Relaxed surfaces of LaSr3Ta2Al2O12 (P-4m2)

Miller indices refer to the conventional cell with roughly a = 5.5 Å, c = 7.8 Å. A slab's termination, or an adsorbate's site, needn't be the most stable one. Unless it was free, the lattice is the bulk crystal's, which may come from another functional.

A (101) slab (6 Al, 3 La, 36 O, 9 Sr and 6 Ta atoms, net moment 1 μB), relaxed in r2SCAN with the first 22 atoms held:
60
Lattice="5.5194 0 0 0 9.5537 0 0 0 29.1504" pbc="T T F"
Al 2.76 1.582 12.32
Al 0 6.365 12.325
O 1.403 0.838 13.428
O 4.117 0.838 13.428
O 2.76 3.139 13.422
La 0 3.176 13.449
O 1.334 5.554 13.414
O 4.185 5.554 13.414
O 0 7.914 13.421
Sr 2.76 7.953 13.449
Ta 2.76 4.777 14.582
Ta 0 9.535 14.568
O 0 1.619 15.728
Sr 2.76 1.582 15.701
O 1.334 3.934 15.704
O 4.185 3.934 15.704
Sr 0 6.359 15.701
O 2.76 6.398 15.729
O 1.403 8.744 15.755
O 4.117 8.744 15.755
Al 0 3.177 16.83
Al 2.76 7.947 16.825
Al 5.441 9.539 7.984
Sr 2.739 1.988 8.439
O 3.142 6.51 8.949
O 0.32 1.478 9.031
O 4.15 3.86 9.009
O 1.035 8.452 9.02
O 3.904 9.227 8.978
O 1.318 4.129 9.091
La 5.443 6.156 9.098
Ta 0.022 3.096 10.032
Ta 2.716 8.037 9.976
Sr 2.768 4.761 11.052
O 1.413 6.997 11.192
O 4.249 7.254 11.177
Sr 5.484 9.542 11.199
O 4.165 2.314 11.314
O 5.409 4.789 11.273
O 2.631 9.524 11.339
O 1.379 2.473 11.409
O 4.225 2.311 17.883
O 1.394 2.478 17.901
O 5.41 4.731 17.918
Sr 2.745 4.772 17.903
O 1.445 7.05 17.92
O 4.178 7.283 17.936
O 2.63 9.511 17.914
La 0.027 9.515 18.145
Ta 2.774 1.593 19.129
Ta 5.501 6.351 19.153
O 4.133 0.657 20.033
O 1.333 0.913 20.109
Sr 0.005 2.99 20.142
O 0.24 7.942 20.085
O 2.966 3.248 20.209
O 3.911 5.777 20.197
Sr 2.749 8.131 20.239
O 1.226 5.284 20.263
Al 2.727 4.786 21.061

A (101) slab (6 Al, 3 La, 36 O, 9 Sr and 6 Ta atoms, net moment 0.9 μB), relaxed in r2SCAN with the first 20 atoms held:
60
Lattice="5.5194 0 0 0 9.5537 0 0 0 28.067" pbc="T T F"
O 1.403 0.838 12.34
O 4.117 0.838 12.34
O 2.76 3.139 12.334
O 1.334 5.554 12.325
O 4.185 5.554 12.325
O 0 7.914 12.333
La 0 3.176 12.361
Sr 2.76 7.953 12.361
Ta 2.76 4.777 13.494
Ta 0 9.535 13.48
O 0 1.619 14.64
Sr 2.76 1.582 14.613
O 1.334 3.934 14.615
O 4.185 3.934 14.615
Sr 0 6.359 14.613
O 2.76 6.398 14.641
O 1.403 8.744 14.667
O 4.117 8.744 14.667
Al 0 3.177 15.742
Al 2.76 7.947 15.737
Sr 2.754 1.407 7.544
O 1.319 8.453 7.801
O 0.405 1.629 7.936
O 0.995 4.451 7.881
La 5.518 6.51 7.873
O 4.098 8.928 7.921
O 3.824 3.495 7.984
O 3.207 6.353 7.963
Ta 5.45 3.19 8.821
Ta 2.803 7.98 8.87
Sr 0.035 0.054 9.847
Sr 2.706 4.75 9.825
O 2.621 0.063 10.136
O 1.346 7.035 10.095
O 5.329 4.787 10.22
O 4.271 2.318 10.345
O 1.392 2.572 10.299
O 4.173 7.293 10.257
Al 2.752 1.621 11.07
Al 5.49 6.366 11.106
Sr 2.759 4.767 16.717
La 0.002 9.538 16.759
O 1.346 2.388 16.888
O 4.191 2.358 16.888
O 5.503 4.728 16.92
O 1.411 7.176 16.905
O 4.128 7.21 16.903
O 2.74 9.505 16.881
Ta 2.76 1.577 18.056
Ta 0 6.365 18.056
O 4.191 0.714 19.048
Sr 0 3.146 19.047
O 1.306 0.761 19.053
O 0.03 8.037 19.056
Sr 2.759 7.98 19.111
O 2.79 3.211 19.161
O 1.393 5.531 19.186
O 4.085 5.591 19.179
Al 2.759 4.769 20.021
Al 0 9.546 20.181

A (001) slab (4 Al, 2 La, 24 O, 6 Sr and 4 Ta atoms, net moment 1 μB), relaxed in r2SCAN with the first 20 atoms held:
40
Lattice="5.5194 0 0 0 5.5194 0 0 0 29.3464" pbc="T T F"
O 0 2.76 11.721
La 0 0 11.767
O 2.76 0 11.813
Sr 2.76 2.76 11.767
Al 2.76 0 13.721
O 1.403 1.334 13.688
O 4.117 1.334 13.688
Ta 0 2.76 13.728
O 1.403 4.185 13.688
O 4.117 4.185 13.688
O 2.76 0 15.618
Sr 0 0 15.666
O 0 2.76 15.714
Sr 2.76 2.76 15.666
Ta 2.76 0 17.604
O 1.334 1.403 17.645
O 4.185 1.403 17.645
Al 0 2.76 17.611
O 1.334 4.117 17.645
O 4.185 4.117 17.645
O 2.76 0 7.849
Sr 0 0 7.873
O 0 2.76 7.908
Sr 2.76 2.76 7.879
Al 0 2.76 9.734
Ta 2.76 0 9.778
O 1.341 1.388 9.872
O 4.179 1.388 9.872
O 1.341 4.132 9.872
O 4.179 4.132 9.872
O 0 2.76 19.514
O 2.76 0 19.578
Sr 2.76 2.76 19.694
La 0 0 19.763
Al 2.76 0 21.411
O 1.386 1.334 21.466
O 4.133 1.334 21.466
O 1.386 4.185 21.466
O 4.133 4.185 21.466
Ta 0 2.76 21.689

A (210) slab (10 Al, 5 La, 60 O, 15 Sr and 10 Ta atoms, net moment 0.4 μB), relaxed in r2SCAN with the first 36 atoms held:
100
Lattice="7.798 0 0 0 12.3418 0 0 0 28.0736" pbc="T T F"
Sr 0 1.234 12.181
Sr 3.899 1.234 12.181
Ta 1.961 7.405 12.181
O 3.947 7.405 12.181
Al 5.844 7.405 12.181
O 7.752 7.405 12.181
O 1.921 3.116 12.757
O 5.877 3.085 12.849
O 5.877 9.215 12.767
O 1.921 9.307 12.798
La 0 4.937 13.415
Sr 3.899 4.937 13.415
O 0.046 11.108 13.415
Al 1.954 11.108 13.415
O 3.851 11.108 13.415
Ta 5.837 11.108 13.415
O 1.921 0.566 14.032
O 5.877 6.788 13.981
O 5.877 0.658 14.062
O 1.921 6.758 14.073
Ta 1.961 2.468 14.649
O 3.947 2.468 14.649
Al 5.844 2.468 14.649
O 7.752 2.468 14.649
Sr 0 8.639 14.649
Sr 3.899 8.639 14.649
O 5.877 4.279 15.236
O 1.921 10.521 15.225
O 1.921 4.371 15.266
O 5.877 10.49 15.317
La 0 0 15.883
Sr 3.899 0 15.883
O 0.046 6.171 15.883
Al 1.954 6.171 15.883
O 3.851 6.171 15.883
Ta 5.837 6.171 15.883
O 1.905 1.041 7.987
O 5.836 6.889 7.981
Sr 3.885 2.447 8.565
Ta 5.818 8.618 8.619
O 0.031 8.697 8.641
Al 1.954 8.746 8.605
O 3.858 8.718 8.582
La 0.14 2.474 8.694
O 5.943 4.176 9.05
O 1.841 4.189 9.087
O 1.91 10.477 9.148
O 5.915 10.566 9.234
Sr 3.852 6.115 9.432
Sr 7.793 6.129 9.465
Ta 2 0.011 9.58
O 3.958 0.09 9.729
O 7.763 0.126 9.751
Al 5.858 12.309 9.784
O 5.849 1.8 10.335
O 1.941 8.009 10.297
O 5.854 8.083 10.422
O 1.937 1.866 10.467
Al 1.952 3.715 10.924
O 3.858 3.733 10.921
Ta 5.824 3.726 10.916
Sr 3.883 9.93 10.923
La 0.022 9.956 10.864
O 0.025 3.669 10.995
O 1.904 5.504 11.584
O 5.889 5.594 11.568
O 1.913 11.676 11.565
O 5.877 11.741 11.559
O 5.891 1.824 16.446
O 5.867 8.055 16.447
O 1.924 1.828 16.496
O 1.938 7.954 16.558
O 7.785 9.893 17.027
Sr 3.931 3.596 17.162
Sr 7.77 3.606 17.174
O 3.944 9.841 17.174
Al 5.879 9.843 17.156
Ta 1.964 9.851 17.155
O 1.96 5.454 17.623
O 5.898 11.68 17.61
O 1.936 11.779 17.671
O 5.847 5.624 17.775
O 0.047 1.121 18.253
O 3.857 1.13 18.276
Al 1.952 1.276 18.295
Ta 5.838 1.22 18.504
Sr 3.931 7.458 18.57
La 7.779 7.474 18.615
O 1.943 3.01 18.903
O 5.84 3.107 18.908
O 6.029 9.159 18.921
O 1.814 9.371 19.005
Al 5.849 4.831 19.433
Ta 1.967 4.927 19.41
O 3.933 4.939 19.517
O 7.752 4.937 19.453
Sr 7.737 11.142 19.497
Sr 3.945 11.162 19.483
O 1.84 6.735 19.966
O 5.835 0.262 20.095
